Relaxed structures: R-3m SnSb2Te4(0001) on Pca21 ZrO2(100)

5 cells of SnSb2Te4(0001) on 3 of ZrO2(100), with [10-10] along [011]; the film is strained by −0.6% and −4.4% in the plane and +3.1% along its normal. The learned potential PET-MAD placed the film on the substrate, for up to three pairs of terminations. DFT then relaxed up to 6 Å on each side of the interface, with the rest of the substrate held and the rest of the film rigid, and the same atoms of each slab alone.

The interface (84 O, 20 Sb, 10 Sn, 40 Te and 42 Zr atoms), relaxed in r2SCAN+rVV10:
196
Lattice="5.0641 5.0854 0 -10.1283 5.0854 0 0 0 60.48" pbc="T T F"
O -5.038 3.837 7.087
O 0.026 3.836 7.087
O -5.038 8.922 7.087
O -7.619 6.23 7.269
O -2.555 6.23 7.269
O 2.509 6.23 7.269
Zr -3.848 2.555 8.036
Zr 1.216 2.555 8.036
Zr -3.848 7.64 8.036
Zr -6.298 5.036 8.192
Zr -1.233 5.036 8.192
Zr 3.831 5.036 8.192
O -2.325 3.485 8.891
O 2.74 3.485 8.891
O -2.325 8.57 8.891
O 0.097 1.267 9.148
O -4.967 6.352 9.148
O 0.097 6.352 9.148
O -4.953 3.8 9.685
O 0.111 3.8 9.685
O -4.953 8.885 9.685
O -7.363 5.948 10.014
O -2.299 5.948 10.014
O 2.765 5.948 10.014
Zr -1.213 2.543 10.633
Zr -6.277 7.628 10.633
Zr -1.213 7.629 10.633
Zr -8.939 5.065 10.921
Zr -3.875 5.065 10.921
Zr 1.19 5.065 10.921
O -2.859 3.311 11.516
O 2.206 3.311 11.516
O -2.859 8.397 11.516
O -0.178 1.264 11.934
O -5.242 6.349 11.934
O -0.178 6.349 11.934
O -5.248 3.803 12.256
O -0.184 3.803 12.256
O -5.248 8.888 12.256
O -7.954 5.795 12.727
O -2.889 5.795 12.727
O 2.175 5.795 12.727
Zr -3.885 2.551 13.263
Zr 1.179 2.551 13.263
Zr -3.885 7.636 13.263
Zr -6.244 5.094 13.587
Zr -1.179 5.094 13.587
Zr 3.885 5.094 13.587
O -2.175 3.252 14.123
O 2.889 3.252 14.123
O -2.175 8.337 14.123
O 0.195 1.272 14.651
O -4.869 6.357 14.651
O 0.195 6.357 14.651
O -4.869 3.814 14.835
O 0.195 3.814 14.835
O -4.869 8.9 14.835
O -7.239 5.795 15.363
O -2.175 5.795 15.363
O 2.889 5.795 15.363
Zr -1.179 2.551 15.899
Zr -6.244 7.636 15.899
Zr -1.179 7.636 15.899
Zr -8.949 5.094 16.223
Zr -3.885 5.094 16.223
Zr 1.179 5.094 16.223
O -2.889 3.252 16.759
O 2.175 3.252 16.759
O -2.889 8.337 16.759
O -0.195 1.272 17.287
O -5.259 6.357 17.287
O -0.195 6.357 17.287
O -5.259 3.814 17.471
O -0.195 3.814 17.471
O -5.259 8.9 17.471
O -7.954 5.795 17.999
O -2.889 5.795 17.999
O 2.175 5.795 17.999
Zr -3.885 2.551 18.535
Zr 1.179 2.551 18.535
Zr -3.885 7.636 18.535
Zr -6.244 5.094 18.859
Zr -1.179 5.094 18.859
Zr 3.885 5.094 18.859
O -2.175 3.252 19.395
O 2.889 3.252 19.395
O -2.175 8.337 19.395
O 0.188 1.264 19.871
O -4.875 6.348 19.873
O 0.188 6.348 19.869
O -4.893 3.811 20.194
O 0.177 3.813 20.187
O -4.891 8.899 20.192
O -2.2 5.844 20.61
O -7.265 5.851 20.612
O 2.866 5.851 20.613
Zr -1.191 2.528 21.202
Zr -6.257 7.61 21.201
Zr -1.197 7.606 21.2
Zr -8.92 5.094 21.492
Zr -3.859 5.091 21.496
Zr 1.213 5.092 21.489
O -2.79 3.384 22.096
O 2.282 3.39 22.091
O -2.786 8.477 22.084
O -0.106 1.274 22.441
O -5.172 6.362 22.446
O -0.092 6.369 22.438
O -5.166 3.844 23
O -0.108 3.832 22.962
O -5.16 8.924 22.991
O -7.798 6.019 23.245
O -2.728 6.024 23.218
O 2.331 6.013 23.251
Zr -3.839 2.493 23.914
Zr 1.226 2.504 23.912
Zr -3.806 7.6 23.912
Zr -6.266 5.14 24.129
Zr -1.223 5.099 24.102
Zr 3.854 5.102 24.127
O -2.507 3.679 24.832
O 2.554 3.667 24.831
O -2.468 8.755 24.828
O -0.022 1.343 25.031
O -5.04 6.435 25.036
O -0.033 6.389 25.025
Te 0.266 3.586 27.527
Te -2.71 6.556 27.542
Te -3.751 2.526 27.612
Te 4.362 4.524 27.56
Te -6.824 5.572 27.567
Sb 2.65 2.868 29.239
Sb -0.384 5.905 29.246
Sb -1.386 1.86 29.253
Sb -4.407 4.898 29.268
Sb -3.404 8.947 29.255
Te 0.924 1.088 31.279
Te -6.178 3.138 31.293
Te -2.128 4.143 31.274
Te 1.939 5.168 31.283
Te -5.178 7.209 31.279
Sn -3.843 2.414 33.208
Sn 0.208 3.432 33.208
Sn 4.26 4.449 33.208
Sn -6.881 5.466 33.208
Sn -2.83 6.483 33.208
Te -1.489 1.726 35.149
Te 2.563 2.743 35.149
Te -4.527 4.777 35.149
Te -0.476 5.794 35.149
Te -3.514 8.845 35.149
Sb 0.869 1.038 37.175
Sb -2.17 4.089 37.175
Sb 1.882 5.106 37.175
Sb -5.208 7.14 37.175
Sb -1.157 8.157 37.175
Te -3.871 2.377 38.883
Te 0.181 3.394 38.883
Te 4.232 4.411 38.883
Te -6.909 5.428 38.883
Te -2.858 6.445 38.883
Te -1.449 1.772 42.068
Te 2.603 2.789 42.068
Te -4.487 4.823 42.068
Te -0.436 5.84 42.068
Te -3.474 8.891 42.068
Sb 0.899 1.078 43.78
Sb -6.191 3.112 43.78
Sb -2.14 4.129 43.78
Sb 1.912 5.146 43.78
Sb -5.178 7.18 43.78
Te -3.833 2.425 45.808
Te 0.218 3.442 45.808
Te 4.27 4.459 45.808
Te -6.872 5.476 45.808
Te -2.82 6.494 45.808
Sn -1.479 1.736 47.749
Sn 2.572 2.754 47.749
Sn -4.518 4.788 47.749
Sn -0.467 5.805 47.749
Sn -3.505 8.856 47.749
Te 0.852 1.024 49.675
Te -2.186 4.075 49.675
Te 1.865 5.092 49.675
Te -5.224 7.127 49.675
Te -1.173 8.144 49.675
Sb -3.894 2.347 51.703
Sb 0.157 3.364 51.703
Sb 4.208 4.381 51.703
Sb -6.933 5.398 51.703
Sb -2.881 6.415 51.703
Te -1.553 1.639 53.416
Te 2.499 2.656 53.416
Te -4.591 4.69 53.416
Te -0.54 5.707 53.416
Te -3.578 8.759 53.416

The strained slab of R-3m SnSb2Te4(0001) alone (20 Sb, 10 Sn and 40 Te atoms), relaxed in r2SCAN+rVV10:
70
Lattice="5.0641 5.0854 0 -10.1283 5.0854 0 0 0 40.32" pbc="T T F"
Te -3.743 2.527 7.238
Te 0.306 3.544 7.238
Te 4.359 4.559 7.238
Te -6.783 5.577 7.238
Te -2.732 6.594 7.238
Sb -1.397 1.827 8.936
Sb 2.654 2.845 8.935
Sb -4.436 4.879 8.936
Sb -0.384 5.897 8.936
Sb -3.422 8.947 8.936
Te 0.936 1.115 10.963
Te -6.154 3.15 10.963
Te -2.103 4.167 10.963
Te 1.948 5.183 10.963
Te -5.141 7.218 10.963
Sn -3.823 2.43 12.892
Sn 0.228 3.447 12.892
Sn 4.28 4.464 12.892
Sn -6.861 5.481 12.892
Sn -2.81 6.498 12.892
Te -1.469 1.741 14.833
Te 2.583 2.758 14.833
Te -4.507 4.792 14.833
Te -0.456 5.809 14.833
Te -3.494 8.861 14.833
Sb 0.889 1.053 16.86
Sb -2.15 4.104 16.86
Sb 1.901 5.121 16.86
Sb -5.188 7.155 16.86
Sb -1.137 8.172 16.86
Te -3.851 2.392 18.567
Te 0.201 3.409 18.567
Te 4.252 4.426 18.567
Te -6.889 5.444 18.567
Te -2.838 6.46 18.567
Te -1.429 1.787 21.752
Te 2.623 2.804 21.752
Te -4.467 4.838 21.752
Te -0.416 5.855 21.752
Te -3.454 8.906 21.752
Sb 0.919 1.093 23.464
Sb -6.171 3.127 23.464
Sb -2.12 4.144 23.464
Sb 1.932 5.161 23.464
Sb -5.158 7.195 23.464
Te -3.813 2.44 25.492
Te 0.238 3.458 25.492
Te 4.29 4.474 25.492
Te -6.851 5.492 25.492
Te -2.8 6.509 25.492
Sn -1.46 1.752 27.433
Sn 2.592 2.769 27.433
Sn -4.498 4.803 27.433
Sn -0.447 5.82 27.433
Sn -3.485 8.871 27.433
Te 0.872 1.039 29.359
Te -2.166 4.09 29.359
Te 1.885 5.107 29.359
Te -5.205 7.142 29.359
Te -1.153 8.159 29.359
Sb -3.874 2.362 31.387
Sb 0.177 3.379 31.387
Sb 4.229 4.396 31.387
Sb -6.913 5.413 31.387
Sb -2.861 6.43 31.387
Te -1.533 1.654 33.1
Te 2.519 2.671 33.1
Te -4.571 4.705 33.1
Te -0.52 5.723 33.1
Te -3.558 8.774 33.1
